Relaxed structures from a DFT study of an adlayer of CH3C on Si-terminated hexagonal MoSi2(10-11)

They can include metastable forms and reference structures, such as a clean host or a free molecule. Learned potentials proposed many of the starting structures, and made any amorphous part.

A slab (C16H24Mo18Si42), relaxed in rev-vdW-DF2 with the first 27 atoms held:
100
Lattice="10.3614 0 0 -1.1248 10.3002 0 0 0 22.5" pbc="T T F"
Si 4.466 0.665 6
Si 9.451 2.389 6.018
Si 7.545 4.098 6
Si 2.169 5.822 6.018
Si 0.262 7.532 6
Si 5.248 9.255 6.018
Si 1.502 1.751 6.596
Si 4.58 5.184 6.596
Si 7.659 8.617 6.596
Si 7.383 1.099 7.139
Mo 5.476 2.832 7.148
Si 0.1 4.532 7.139
Mo 8.555 6.265 7.148
Si 3.179 7.965 7.139
Mo 1.273 9.699 7.148
Mo 9.818 0.487 7.717
Mo 2.536 3.92 7.717
Mo 5.614 7.354 7.717
Si 3.408 1.566 8.296
Mo 8.417 3.292 8.287
Si 6.487 4.999 8.296
Mo 1.134 6.726 8.287
Si -0.796 8.433 8.296
Mo 4.213 10.159 8.287
Si 0.491 2.657 8.839
Si 3.57 6.09 8.839
Si 6.649 9.524 8.839
Si 1.398 0.369 9.324
Si 7.532 7.225 9.346
Si 6.336 2.101 9.393
Si 4.437 3.834 9.398
Si 9.452 5.536 9.421
Si 2.148 8.971 9.426
Si 8.745 1.439 10.012
Si 1.54 4.892 10.03
Si 4.553 8.32 10.037
Mo 2.363 2.506 10.509
Si 7.347 4.237 10.541
Mo 5.471 5.983 10.538
Si 4.286 0.791 10.558
Si 0.052 7.669 10.554
Mo 8.542 9.398 10.596
Mo 9.772 3.591 11.103
Mo 2.474 7.099 11.097
Mo 6.737 0.162 11.162
Mo 5.26 3.008 11.566
Mo 8.283 6.457 11.606
Mo 0.991 9.913 11.59
Si 0.355 1.306 11.718
Si 6.473 8.122 11.797
Si 7.66 2.461 12.308
Si 1.545 3.896 12.44
Si 0.407 6.033 12.358
Si 3.398 9.392 12.381
Si 4.366 7.028 12.68
Si 8.75 0.252 12.782
Si 3.429 1.925 12.929
C 9.476 2.14 12.94
Si 3.997 4.463 13.018
Si 6.544 5.212 13.046
Si -0.919 8.626 13.043
C 5.158 8.882 13.037
C 3.413 0.139 13.473
C 6.594 3.39 13.48
C 9.556 6.815 13.493
C 2.599 3.46 13.92
C 4.92 5.814 13.998
C 8.42 9.652 14.148
C 9.778 2.464 14.402
H -0.286 3.512 14.532
C 5.335 9.13 14.538
H 0.223 1.822 14.784
H 6.128 1.76 14.841
C 6.202 2.86 14.849
C 1.795 10.011 14.844
H 5.536 10.186 14.76
H 9.043 5.25 14.908
C 9.17 6.345 14.881
H 6.159 8.538 14.95
H 1.624 8.919 14.892
H 8.897 2.297 15.041
H 1.965 0.197 15.108
H 4.418 8.856 15.088
H 5.223 3.223 15.2
H 8.213 6.784 15.206
C 2.334 3.686 15.393
C 4.866 6.023 15.507
H 6.939 3.139 15.627
H 1.967 4.711 15.58
H -0.428 6.61 15.637
C 8.338 9.679 15.643
H 2.524 10.264 15.638
H 1.58 2.993 15.793
H 3.907 6.47 15.822
H 5.664 6.7 15.846
H 8.828 0.192 16.027
H 3.247 3.55 15.996
H 4.991 5.085 16.067
H 7.961 8.739 16.084
H -1.016 9.819 16.082

A slab (C16H24Mo18Si42), relaxed in rev-vdW-DF2 with the first 27 atoms held:
100
Lattice="10.3614 0 0 -1.1248 10.3002 0 0 0 22.5" pbc="T T F"
Si 4.466 0.665 6
Si 9.451 2.389 6.018
Si 7.545 4.098 6
Si 2.169 5.822 6.018
Si 0.262 7.532 6
Si 5.248 9.255 6.018
Si 1.502 1.751 6.596
Si 4.58 5.184 6.596
Si 7.659 8.617 6.596
Si 7.383 1.099 7.139
Mo 5.476 2.832 7.148
Si 0.1 4.532 7.139
Mo 8.555 6.265 7.148
Si 3.179 7.965 7.139
Mo 1.273 9.699 7.148
Mo 9.818 0.487 7.717
Mo 2.536 3.92 7.717
Mo 5.614 7.354 7.717
Si 3.408 1.566 8.296
Mo 8.417 3.292 8.287
Si 6.487 4.999 8.296
Mo 1.134 6.726 8.287
Si -0.796 8.433 8.296
Mo 4.213 10.159 8.287
Si 0.491 2.657 8.839
Si 3.57 6.09 8.839
Si 6.649 9.524 8.839
Si 7.554 7.219 9.3
Si 1.344 0.389 9.38
Si 6.358 2.121 9.417
Si 4.421 3.821 9.389
Si 9.461 5.516 9.439
Si 2.129 8.995 9.426
Si 4.543 8.318 10.008
Si 8.829 1.447 10.062
Si 1.527 4.886 10.061
Mo 8.544 9.352 10.45
Si 4.292 0.813 10.534
Mo 2.362 2.493 10.545
Si 7.372 4.232 10.554
Mo 5.457 5.974 10.562
Si 0.097 7.675 10.566
Mo 6.743 0.165 11.115
Mo 9.805 3.587 11.165
Mo 2.536 7.061 11.16
Mo 5.204 3.068 11.591
Mo 8.301 6.486 11.569
Mo 1.001 9.955 11.599
Si 6.566 8.178 11.697
Si 7.676 2.424 12.294
Si 3.478 9.401 12.323
Si 0.329 6.001 12.357
Si 8.92 0.154 12.573
Si 0.887 1.559 12.621
Si 1.61 3.874 12.589
Si 3.984 4.958 12.61
Si 4.599 7.264 12.702
Si -0.828 8.796 12.923
Si 3.488 1.846 12.995
Si 6.607 5.22 13.006
C 2.184 5.655 13.05
C 5.352 9.044 12.985
C 9.427 1.952 13.097
C 6.573 3.388 13.43
C 9.511 6.973 13.449
C 3.489 0.017 13.451
C 1.956 2.581 13.888
C 5.071 5.958 13.921
C 2.151 6.02 14.548
C 5.625 9.294 14.478
C 9.341 2.233 14.612
H 7.063 0.03 14.665
H 2.691 6.957 14.732
H 5.971 1.832 14.831
C 6.07 2.931 14.791
H 9.526 3.295 14.829
C 9.039 6.594 14.843
C 1.93 9.86 14.832
H 1.124 6.172 14.906
H 6.415 8.633 14.865
H 1.856 8.763 14.88
H 8.348 1.988 15.009
H 5.071 3.336 15.015
H 8.964 5.497 14.959
H 8.042 7.012 15.06
H 4.717 9.123 15.081
H 0.931 10.243 15.098
H 10.065 1.632 15.178
H 2.606 5.244 15.174
C 1.958 2.733 15.409
C 5.086 6.014 15.452
H 6.736 3.236 15.62
H -0.645 6.963 15.638
H 2.633 10.183 15.625
H 2.939 3.099 15.761
H 1.205 3.452 15.766
H 6.124 6.071 15.823
H 1.777 1.786 15.939
H 4.637 5.129 15.927
H 4.56 6.893 15.853

A slab (C18H27Mo18Si42), relaxed in rev-vdW-DF2 with the first 27 atoms held:
105
Lattice="10.3614 0 0 -1.1248 10.3002 0 0 0 22.5" pbc="T T F"
Si 4.466 0.665 6
Si 9.451 2.389 6.018
Si 7.545 4.098 6
Si 2.169 5.822 6.018
Si 0.262 7.532 6
Si 5.248 9.255 6.018
Si 1.502 1.751 6.596
Si 4.58 5.184 6.596
Si 7.659 8.617 6.596
Si 7.383 1.099 7.139
Mo 5.476 2.832 7.148
Si 0.1 4.532 7.139
Mo 8.555 6.265 7.148
Si 3.179 7.965 7.139
Mo 1.273 9.699 7.148
Mo 9.818 0.487 7.717
Mo 2.536 3.92 7.717
Mo 5.614 7.354 7.717
Si 3.408 1.566 8.296
Mo 8.417 3.292 8.287
Si 6.487 4.999 8.296
Mo 1.134 6.726 8.287
Si -0.796 8.433 8.296
Mo 4.213 10.159 8.287
Si 0.491 2.657 8.839
Si 3.57 6.09 8.839
Si 6.649 9.524 8.839
Si 7.555 7.237 9.315
Si 1.351 0.391 9.367
Si 6.349 2.118 9.407
Si 4.421 3.826 9.381
Si 9.451 5.52 9.412
Si 2.126 8.982 9.422
Si 8.801 1.441 10.04
Si 1.534 4.878 10.042
Si 4.554 8.318 10.015
Si 4.287 0.803 10.527
Mo 2.354 2.484 10.536
Si 7.365 4.231 10.534
Si 0.097 7.638 10.548
Mo 8.569 9.365 10.537
Mo 5.451 5.973 10.558
Mo 6.736 0.175 11.122
Mo 9.803 3.601 11.121
Mo 2.531 7.047 11.158
Mo 8.291 6.445 11.543
Mo 5.191 3.057 11.576
Mo 0.977 9.924 11.58
Si 6.619 8.209 11.765
Si 7.634 2.426 12.268
Si 0.355 5.875 12.293
Si 3.461 9.368 12.293
Si 0.878 1.552 12.619
Si 1.676 3.837 12.572
Si 4.009 4.948 12.61
Si 8.983 0.355 12.663
Si 4.618 7.258 12.689
Si 3.495 1.81 12.973
C 9.457 2.255 12.989
Si 6.606 5.199 12.997
C 2.22 5.629 13.03
Si -0.818 8.588 12.974
C 5.333 9.053 12.981
C 6.54 3.372 13.421
C 9.595 6.793 13.434
C 2.354 10.287 13.423
C 1.974 2.542 13.885
C 5.085 5.953 13.915
C 8.61 9.724 14.067
C 9.466 2.714 14.456
C 2.173 6.015 14.519
C 5.497 9.326 14.479
H -0.262 3.601 14.574
H 7.085 0.003 14.669
H 2.782 6.907 14.71
H 5.934 1.788 14.783
C 6.038 2.886 14.773
H 8.461 2.993 14.79
H 1.152 6.256 14.837
C 9.058 6.393 14.799
H 1.793 8.726 14.829
C 1.886 9.824 14.79
H 8.934 5.302 14.883
H 5.046 3.298 15.011
H 8.069 6.844 14.983
H 6.115 8.561 14.967
H 4.517 9.334 14.984
H 0.895 10.23 15.039
H 9.847 1.94 15.134
H 2.549 5.213 15.168
C 1.992 2.63 15.412
C 5.096 5.99 15.447
H 6.705 3.161 15.615
H -0.648 6.713 15.634
C 8.464 9.688 15.559
H 2.576 10.129 15.6
H 3.024 2.761 15.782
H 1.404 3.473 15.805
H 6.132 6.004 15.826
H 1.602 1.724 15.899
H 4.61 5.118 15.909
H 4.6 6.884 15.855
H 8.025 8.745 15.929
H 8.976 0.208 15.964
H -0.904 9.749 16.042

A slab (C18H27Mo18Si42), relaxed in rev-vdW-DF2 with the first 27 atoms held:
105
Lattice="10.3614 0 0 -1.1248 10.3002 0 0 0 22.5" pbc="T T F"
Si 4.466 0.665 6
Si 9.451 2.389 6.018
Si 7.545 4.098 6
Si 2.169 5.822 6.018
Si 0.262 7.532 6
Si 5.248 9.255 6.018
Si 1.502 1.751 6.596
Si 4.58 5.184 6.596
Si 7.659 8.617 6.596
Si 7.383 1.099 7.139
Mo 5.476 2.832 7.148
Si 0.1 4.532 7.139
Mo 8.555 6.265 7.148
Si 3.179 7.965 7.139
Mo 1.273 9.699 7.148
Mo 9.818 0.487 7.717
Mo 2.536 3.92 7.717
Mo 5.614 7.354 7.717
Si 3.408 1.566 8.296
Mo 8.417 3.292 8.287
Si 6.487 4.999 8.296
Mo 1.134 6.726 8.287
Si -0.796 8.433 8.296
Mo 4.213 10.159 8.287
Si 0.491 2.657 8.839
Si 3.57 6.09 8.839
Si 6.649 9.524 8.839
Si 1.391 0.376 9.329
Si 7.54 7.23 9.316
Si 6.319 2.117 9.411
Si 4.413 3.846 9.415
Si 9.436 5.522 9.415
Si 2.137 8.987 9.411
Si 8.746 1.442 10.013
Si 1.541 4.879 10.05
Si 4.547 8.315 10.018
Mo 2.37 2.502 10.546
Si 7.356 4.229 10.539
Mo 5.473 5.988 10.517
Si 0.046 7.657 10.546
Si 4.287 0.791 10.57
Mo 8.545 9.4 10.579
Mo 9.816 3.59 11.13
Mo 2.472 7.073 11.1
Mo 6.735 0.161 11.156
Mo 5.21 3.048 11.602
Mo 8.249 6.456 11.551
Mo 1.006 9.896 11.594
Si 0.367 1.289 11.738
Si 6.492 8.134 11.772
Si 7.679 2.447 12.299
Si 0.376 5.874 12.252
Si 3.427 9.313 12.343
Si 1.567 3.773 12.659
Si 4.454 6.993 12.65
Si 8.768 0.226 12.779
Si 3.494 1.798 12.981
C 9.484 2.117 12.974
Si 6.492 5.152 12.968
C 2.235 5.697 12.968
Si -0.915 8.553 12.997
C 5.189 8.867 13.024
Si 3.848 4.462 13.217
C 9.577 6.737 13.394
C 3.456 0.006 13.458
C 6.593 3.352 13.459
C 4.993 5.79 14.022
C 2.653 3.105 14.09
C 8.437 9.577 14.118
C 2.086 6.268 14.401
C 9.74 2.388 14.458
H 1.226 6.945 14.453
C 5.335 9.139 14.522
H -0.295 3.421 14.642
H 8.956 5.147 14.737
C 9.108 6.239 14.75
H 2.964 6.856 14.696
H 5.452 10.211 14.729
C 6.226 2.87 14.849
C 1.833 9.911 14.838
H 0.148 1.712 14.851
H 6.162 1.769 14.879
H 1.722 8.822 14.941
H 8.144 6.689 15.032
H 6.195 8.618 14.951
H 1.972 0.051 15.056
H 8.83 2.227 15.057
H 4.436 8.808 15.07
H 5.247 3.239 15.193
H 1.942 5.488 15.165
C 5.205 6.037 15.516
C 2.439 2.952 15.587
H 6.968 3.179 15.61
H -0.537 6.462 15.565
C 8.374 9.587 15.617
H 2.527 10.244 15.633
H 6.062 6.703 15.699
H 1.839 2.064 15.834
H 8.805 0.042 16.017
H 5.426 5.099 16.047
H 4.335 6.487 16.019
H -0.991 9.81 16.043
H 3.404 2.822 16.108
H 1.933 3.811 16.053
H 8.086 8.613 16.052

A slab (C18H27Mo18Si42), relaxed in rev-vdW-DF2 with the first 27 atoms held:
105
Lattice="10.3614 0 0 -1.1248 10.3002 0 0 0 22.5" pbc="T T F"
Si 4.466 0.665 6
Si 9.451 2.389 6.018
Si 7.545 4.098 6
Si 2.169 5.822 6.018
Si 0.262 7.532 6
Si 5.248 9.255 6.018
Si 1.502 1.751 6.596
Si 4.58 5.184 6.596
Si 7.659 8.617 6.596
Si 7.383 1.099 7.139
Mo 5.476 2.832 7.148
Si 0.1 4.532 7.139
Mo 8.555 6.265 7.148
Si 3.179 7.965 7.139
Mo 1.273 9.699 7.148
Mo 9.818 0.487 7.717
Mo 2.536 3.92 7.717
Mo 5.614 7.354 7.717
Si 3.408 1.566 8.296
Mo 8.417 3.292 8.287
Si 6.487 4.999 8.296
Mo 1.134 6.726 8.287
Si -0.796 8.433 8.296
Mo 4.213 10.159 8.287
Si 0.491 2.657 8.839
Si 3.57 6.09 8.839
Si 6.649 9.524 8.839
Si 4.461 3.796 9.316
Si 7.549 7.243 9.329
Si 1.335 0.412 9.414
Si 6.358 2.089 9.415
Si 9.42 5.553 9.412
Si 2.116 8.984 9.411
Si 8.825 1.445 10.048
Si 1.469 4.882 10.02
Si 4.542 8.309 10.012
Si 4.277 0.796 10.539
Mo 2.393 2.554 10.52
Si 7.331 4.224 10.545
Mo 8.528 9.368 10.545
Mo 5.466 5.966 10.578
Si 0.084 7.657 10.57
Mo 6.737 0.155 11.129
Mo 9.757 3.64 11.101
Mo 2.531 7.029 11.156
Mo 5.171 3.023 11.551
Mo 8.289 6.464 11.595
Mo 1.009 9.916 11.6
Si 6.524 8.154 11.737
Si 3.413 4.7 11.771
Si 7.659 2.438 12.246
Si 0.35 5.883 12.35
Si 3.476 9.315 12.3
Si 8.848 0.332 12.658
Si 1.368 3.567 12.659
Si 4.563 7.091 12.777
Si 3.409 1.721 12.969
C 9.508 2.254 12.966
Si 6.371 5.123 12.992
C 2.117 5.435 13.027
Si -0.709 8.666 12.975
C 5.28 8.982 12.973
Si 0.766 1.034 13.204
C 6.502 3.307 13.388
C -0.748 6.875 13.461
C 2.39 10.221 13.459
C 1.909 2.359 14.021
C 5.357 6.141 14.116
C 8.823 9.974 14.087
C 9.312 2.796 14.407
H 8.603 3.631 14.393
C 2.275 5.696 14.527
C 5.539 9.25 14.457
H 5.877 10.278 14.644
C 6.041 2.82 14.749
H 2.524 6.744 14.739
H 5.894 1.727 14.75
H -0.118 3.164 14.85
C 9.118 6.505 14.848
H 6.3 8.563 14.848
H 1.954 8.648 14.89
C 2.028 9.749 14.854
H 5.075 3.271 15.026
H 3.054 5.068 14.97
H 8.992 5.419 14.968
H 8.896 2.037 15.089
H 1.331 5.482 15.058
H 8.142 6.966 15.069
H 4.627 9.097 15.057
H 1.056 10.131 15.202
C 2.105 2.596 15.525
H 6.758 3.059 15.559
C 5.291 6.138 15.613
H -0.538 6.837 15.634
C 8.65 9.833 15.59
H 2.775 10.058 15.609
H 3.129 2.937 15.749
H 1.425 3.351 15.95
H 7.884 9.091 15.861
H 4.921 5.186 16.036
H 6.302 6.271 16.044
H 4.658 6.94 16.023
H 9.498 0.475 16.089
H 1.951 1.673 16.104
H -0.773 9.486 16.057

A slab (C18H27Mo18Si42), relaxed in rev-vdW-DF2 with the first 27 atoms held:
105
Lattice="10.3614 0 0 -1.1248 10.3002 0 0 0 22.5" pbc="T T F"
Si 4.466 0.665 6
Si 9.451 2.389 6.018
Si 7.545 4.098 6
Si 2.169 5.822 6.018
Si 0.262 7.532 6
Si 5.248 9.255 6.018
Si 1.502 1.751 6.596
Si 4.58 5.184 6.596
Si 7.659 8.617 6.596
Si 7.383 1.099 7.139
Mo 5.476 2.832 7.148
Si 0.1 4.532 7.139
Mo 8.555 6.265 7.148
Si 3.179 7.965 7.139
Mo 1.273 9.699 7.148
Mo 9.818 0.487 7.717
Mo 2.536 3.92 7.717
Mo 5.614 7.354 7.717
Si 3.408 1.566 8.296
Mo 8.417 3.292 8.287
Si 6.487 4.999 8.296
Mo 1.134 6.726 8.287
Si -0.796 8.433 8.296
Mo 4.213 10.159 8.287
Si 0.491 2.657 8.839
Si 3.57 6.09 8.839
Si 6.649 9.524 8.839
Si 1.391 0.376 9.323
Si 4.47 3.81 9.323
Si 7.548 7.243 9.323
Si 6.325 2.098 9.41
Si 9.403 5.532 9.41
Si 2.121 8.965 9.41
Si 8.752 1.45 10.019
Si 1.469 4.883 10.019
Si 4.548 8.317 10.019
Si 4.268 0.788 10.557
Mo 2.375 2.54 10.571
Si 7.346 4.222 10.556
Mo 5.454 5.974 10.571
Si 0.064 7.655 10.557
Mo 8.532 9.407 10.571
Mo 6.729 0.167 11.143
Mo 9.809 3.601 11.143
Mo 2.526 7.034 11.143
Mo 5.188 3.006 11.558
Mo 8.267 6.439 11.558
Mo 0.985 9.873 11.559
Si 0.365 1.292 11.749
Si 3.444 4.725 11.749
Si 6.523 8.159 11.75
Si 7.651 2.441 12.308
Si 0.368 5.874 12.309
Si 3.447 9.307 12.309
Si 8.773 0.227 12.766
Si 1.491 3.66 12.765
Si 4.569 7.094 12.765
Si 3.333 1.709 13.007
C 9.456 2.131 12.98
Si 6.412 5.143 13.007
C 2.174 5.564 12.98
Si -0.871 8.576 13.007
C 5.253 8.997 12.98
C 6.518 3.343 13.434
C 9.596 6.776 13.434
C 2.314 10.21 13.434
C 2.298 2.731 14.11
C 5.377 6.164 14.11
C 8.456 9.597 14.11
C 9.602 2.402 14.482
C 2.319 5.835 14.482
C 5.398 9.269 14.482
H 9.94 3.426 14.691
H 2.656 6.859 14.691
H 5.738 10.293 14.69
H 5.841 1.764 14.772
C 5.99 2.857 14.771
H 8.92 5.198 14.774
C 9.069 6.291 14.772
H 1.636 8.631 14.773
C 1.785 9.724 14.771
H -0.055 1.705 14.945
H 3.025 5.139 14.945
H 6.102 8.572 14.945
H 8.632 2.283 14.993
H 5.014 3.309 15.002
H 1.349 5.714 14.994
H 8.093 6.744 15.003
H 4.428 9.152 14.993
H 0.81 10.177 15.002
C 2.201 2.691 15.606
H 6.674 3.1 15.607
C 5.28 6.125 15.606
H -0.608 6.535 15.607
C 8.36 9.557 15.606
H 2.469 9.967 15.608
H 8.907 0.094 16.029
H 1.754 1.758 15.994
H 1.619 3.524 16.028
H 4.835 5.191 15.994
H 4.698 6.958 16.029
H 7.909 8.627 15.994
H 3.21 2.735 16.057
H 6.29 6.17 16.056
H -0.992 9.595 16.056

A slab (C20H30Mo18Si42), relaxed in rev-vdW-DF2 with the first 27 atoms held:
110
Lattice="10.3614 0 0 -1.1248 10.3002 0 0 0 22.5" pbc="T T F"
Si 4.466 0.665 6
Si 9.451 2.389 6.018
Si 7.545 4.098 6
Si 2.169 5.822 6.018
Si 0.262 7.532 6
Si 5.248 9.255 6.018
Si 1.502 1.751 6.596
Si 4.58 5.184 6.596
Si 7.659 8.617 6.596
Si 7.383 1.099 7.139
Mo 5.476 2.832 7.148
Si 0.1 4.532 7.139
Mo 8.555 6.265 7.148
Si 3.179 7.965 7.139
Mo 1.273 9.699 7.148
Mo 9.818 0.487 7.717
Mo 2.536 3.92 7.717
Mo 5.614 7.354 7.717
Si 3.408 1.566 8.296
Mo 8.417 3.292 8.287
Si 6.487 4.999 8.296
Mo 1.134 6.726 8.287
Si -0.796 8.433 8.296
Mo 4.213 10.159 8.287
Si 0.491 2.657 8.839
Si 3.57 6.09 8.839
Si 6.649 9.524 8.839
Si 1.404 0.347 9.335
Si 6.341 2.123 9.431
Si 4.463 3.794 9.376
Si 9.406 5.539 9.401
Si 7.486 7.271 9.408
Si 2.191 8.944 9.431
Si 8.764 1.438 9.983
Si 1.48 4.888 10.02
Si 4.598 8.328 10.088
Si 4.248 0.788 10.501
Si 0.046 7.633 10.501
Mo 8.569 9.406 10.51
Mo 2.37 2.532 10.559
Si 7.348 4.209 10.555
Mo 5.441 5.918 10.554
Mo 6.727 0.204 11.047
Mo 9.806 3.588 11.113
Mo 2.479 7.05 11.239
Mo 8.283 6.472 11.585
Mo 1.051 9.863 11.584
Si 0.324 1.215 11.714
Mo 5.251 2.955 11.732
Si 3.449 4.666 11.757
Si 7.703 2.504 12.325
Si 0.4 5.875 12.288
Si 8.649 0.078 12.623
Si 3.661 10.045 12.605
Si 4.559 7.379 12.68
Si 1.344 3.661 12.764
Si 6.432 5.279 12.906
Si -0.831 8.585 12.907
C 2.423 8.666 12.874
Si 2.816 1.682 12.968
C 9.395 1.934 12.981
C 2.204 5.435 12.991
C 5.379 9.117 12.986
Si 6.958 7.855 13.208
C -0.699 6.779 13.413
C 4.564 1.361 13.479
C 6.734 3.562 13.505
C 8.093 9.201 14.008
C 5.684 6.578 14.062
C 1.877 2.656 14.161
C 2.004 8.574 14.347
C 9.515 2.103 14.486
C 2.564 5.585 14.463
H 1.213 7.828 14.502
C 5.348 9.532 14.502
H 6.921 0.225 14.632
H 3.102 6.51 14.67
H 1.597 9.545 14.678
H 9.605 3.155 14.782
H 3.22 4.759 14.766
C 9.341 6.297 14.814
H 0.006 1.553 14.881
H 9.395 5.194 14.854
H 4.34 9.566 14.935
C 4.599 1.555 14.989
H 8.618 1.706 14.983
C 6.763 3.505 15.027
H 2.824 8.328 15.048
H 1.677 5.565 15.117
H 5.916 8.843 15.137
H 8.328 6.567 15.157
H 4.346 2.585 15.257
H 6.975 2.512 15.435
H 7.566 4.162 15.402
H 3.862 0.905 15.494
H 5.561 1.327 15.452
H 5.832 3.85 15.492
C 8.363 9.431 15.496
C 5.446 6.464 15.563
H -0.311 6.683 15.572
C 1.825 2.782 15.661
H -1.019 9.912 15.658
H 4.851 5.577 15.825
H 0.97 3.387 16
H 4.909 7.327 15.986
H 8.391 8.479 16.047
H 7.61 10.063 15.992
H 2.721 3.254 16.096
H 6.399 6.373 16.113
H 1.736 1.798 16.154

A slab (C20H30Mo18Si42), relaxed in rev-vdW-DF2 with the first 27 atoms held:
110
Lattice="10.3614 0 0 -1.1248 10.3002 0 0 0 22.5" pbc="T T F"
Si 4.466 0.665 6
Si 9.451 2.389 6.018
Si 7.545 4.098 6
Si 2.169 5.822 6.018
Si 0.262 7.532 6
Si 5.248 9.255 6.018
Si 1.502 1.751 6.596
Si 4.58 5.184 6.596
Si 7.659 8.617 6.596
Si 7.383 1.099 7.139
Mo 5.476 2.832 7.148
Si 0.1 4.532 7.139
Mo 8.555 6.265 7.148
Si 3.179 7.965 7.139
Mo 1.273 9.699 7.148
Mo 9.818 0.487 7.717
Mo 2.536 3.92 7.717
Mo 5.614 7.354 7.717
Si 3.408 1.566 8.296
Mo 8.417 3.292 8.287
Si 6.487 4.999 8.296
Mo 1.134 6.726 8.287
Si -0.796 8.433 8.296
Mo 4.213 10.159 8.287
Si 0.491 2.657 8.839
Si 3.57 6.09 8.839
Si 6.649 9.524 8.839
Si 7.545 7.252 9.342
Si 6.39 2.116 9.419
Si 4.468 3.78 9.387
Si 9.417 5.531 9.408
Si 2.153 8.969 9.408
Si 1.348 0.391 9.463
Si 8.852 1.456 10.045
Si 1.476 4.87 10.01
Si 4.532 8.348 10.08
Si 4.294 0.782 10.492
Mo 2.424 2.541 10.517
Si 7.31 4.24 10.519
Si 0.033 7.628 10.525
Mo 8.508 9.361 10.538
Mo 5.421 5.984 10.613
Mo 6.747 0.204 11
Mo 9.777 3.624 11.073
Mo 2.42 7.011 11.169
Mo 8.281 6.44 11.575
Mo 1.149 9.832 11.61
Mo 5.3 2.973 11.723
Si 3.438 4.654 11.776
Si 6.517 8.143 11.886
Si 7.731 2.711 12.329
Si 0.352 5.806 12.309
Si 1.306 3.529 12.646
Si 3.849 10.115 12.632
Si 8.789 0.083 12.75
Si 3.048 1.671 12.83
Si 4.261 7.251 12.809
Si -0.68 8.577 12.903
C 9.328 1.989 13.02
C 2.119 5.315 13.009
Si 6.133 5.417 12.973
C 2.816 8.591 12.983
Si 0.72 0.911 13.13
C 5.997 9.553 13.08
C -0.733 6.802 13.403
C 4.714 1.398 13.529
C 6.773 3.789 13.515
C 1.726 2.32 14.015
C 5.149 6.438 14.138
C 8.979 9.841 14.086
C 2.186 8.592 14.404
C 9.262 2.355 14.529
C 2.317 5.42 14.519
H 1.327 7.909 14.463
C 5.746 9.439 14.585
H 1.803 9.595 14.644
H 9.368 3.435 14.689
H 3.076 4.699 14.848
C 9.146 6.387 14.778
H 9.117 5.29 14.866
H 2.649 6.399 14.859
H 4.702 9.282 14.898
C 4.764 1.494 15.044
H 8.313 2.037 14.97
C 6.637 3.744 15.031
H 8.128 6.75 14.998
H 6.326 8.593 14.973
H 7.222 0.045 15.104
H 10.028 1.855 15.118
H 1.377 5.194 15.051
H 2.887 8.322 15.213
H 4.501 2.489 15.412
H 5.645 4.077 15.36
H 4.056 0.785 15.508
H 5.746 1.246 15.459
C 1.807 2.466 15.535
H 6.807 2.768 15.485
H 7.367 4.429 15.492
C 5.106 6.497 15.645
H -0.549 6.754 15.582
C 8.882 9.641 15.591
H 8.287 8.754 15.85
H 2.719 2.98 15.858
H 1.809 1.48 16.031
H 0.97 3.041 15.955
H 4.608 7.403 16.021
H -0.477 9.48 16.03
H 9.554 0.192 16.124
H 4.569 5.646 16.099
H 6.118 6.489 16.085

A slab (C20H30Mo18Si42), relaxed in rev-vdW-DF2 with the first 27 atoms held:
110
Lattice="10.3614 0 0 -1.1248 10.3002 0 0 0 22.5" pbc="T T F"
Si 4.466 0.665 6
Si 9.451 2.389 6.018
Si 7.545 4.098 6
Si 2.169 5.822 6.018
Si 0.262 7.532 6
Si 5.248 9.255 6.018
Si 1.502 1.751 6.596
Si 4.58 5.184 6.596
Si 7.659 8.617 6.596
Si 7.383 1.099 7.139
Mo 5.476 2.832 7.148
Si 0.1 4.532 7.139
Mo 8.555 6.265 7.148
Si 3.179 7.965 7.139
Mo 1.273 9.699 7.148
Mo 9.818 0.487 7.717
Mo 2.536 3.92 7.717
Mo 5.614 7.354 7.717
Si 3.408 1.566 8.296
Mo 8.417 3.292 8.287
Si 6.487 4.999 8.296
Mo 1.134 6.726 8.287
Si -0.796 8.433 8.296
Mo 4.213 10.159 8.287
Si 0.491 2.657 8.839
Si 3.57 6.09 8.839
Si 6.649 9.524 8.839
Si 1.41 0.359 9.332
Si 7.549 7.237 9.319
Si 6.337 2.09 9.423
Si 4.467 3.789 9.377
Si 9.411 5.518 9.393
Si 2.157 8.957 9.423
Si 8.766 1.445 9.987
Si 1.49 4.887 10.026
Si 4.529 8.325 10.066
Si 4.279 0.784 10.504
Si 7.316 4.202 10.53
Si 0.028 7.616 10.516
Mo 2.373 2.528 10.569
Mo 5.43 5.953 10.585
Mo 8.57 9.399 10.571
Mo 6.797 0.152 11.103
Mo 9.808 3.597 11.093
Mo 2.445 7.059 11.234
Mo 8.262 6.397 11.531
Mo 1.085 9.868 11.595
Si 0.374 1.26 11.695
Mo 5.25 2.927 11.686
Si 6.536 8.127 11.719
Si 3.448 4.666 11.801
Si 7.723 2.574 12.31
Si 0.367 5.866 12.29
Si 3.696 9.957 12.629
Si 8.789 0.241 12.734
Si 1.337 3.642 12.755
Si 4.421 7.247 12.794
C 9.463 2.112 12.932
Si 9.243 8.513 12.918
C 2.341 8.66 12.87
Si 2.93 1.735 12.96
Si 6.044 5.203 12.968
C 2.149 5.436 13.001
C 5.326 8.978 12.995
C 9.6 6.782 13.389
C 4.616 1.255 13.511
C 6.776 3.612 13.497
C 1.938 2.643 14.143
C 5.147 6.232 14.135
C 8.49 9.625 14.095
C 1.826 8.67 14.317
C 9.565 2.286 14.447
C 2.315 5.609 14.509
H 1.061 7.9 14.483
C 5.642 9.168 14.494
H 1.344 9.641 14.545
H 9.701 3.335 14.74
H 9.056 5.179 14.74
C 9.068 6.28 14.717
H 6.019 10.175 14.714
H 2.704 6.584 14.794
H 6.382 8.44 14.839
H 0.02 1.691 14.851
H 8.644 1.934 14.935
H 3.01 4.861 14.897
H 8.035 6.618 14.908
C 4.713 1.32 15.029
C 6.704 3.487 15.008
H 1.351 5.479 15.031
H 2.618 8.535 15.079
H 4.734 9.033 15.105
H 5.697 1.032 15.412
H 4.483 2.313 15.423
H 6.903 2.477 15.379
H 5.735 3.8 15.412
H 3.994 0.621 15.491
H 7.465 4.139 15.47
C 1.931 2.735 15.647
C 5.109 6.297 15.639
H -0.671 6.619 15.568
C 8.554 9.627 15.595
H -0.792 9.903 15.935
H 1.081 3.317 16.033
H 4.539 7.158 16.021
H 8.345 8.638 16.038
H 8.988 0.046 16.063
H 1.876 1.736 16.114
H 2.837 3.209 16.06
H 4.657 5.404 16.105
H 6.125 6.378 16.066
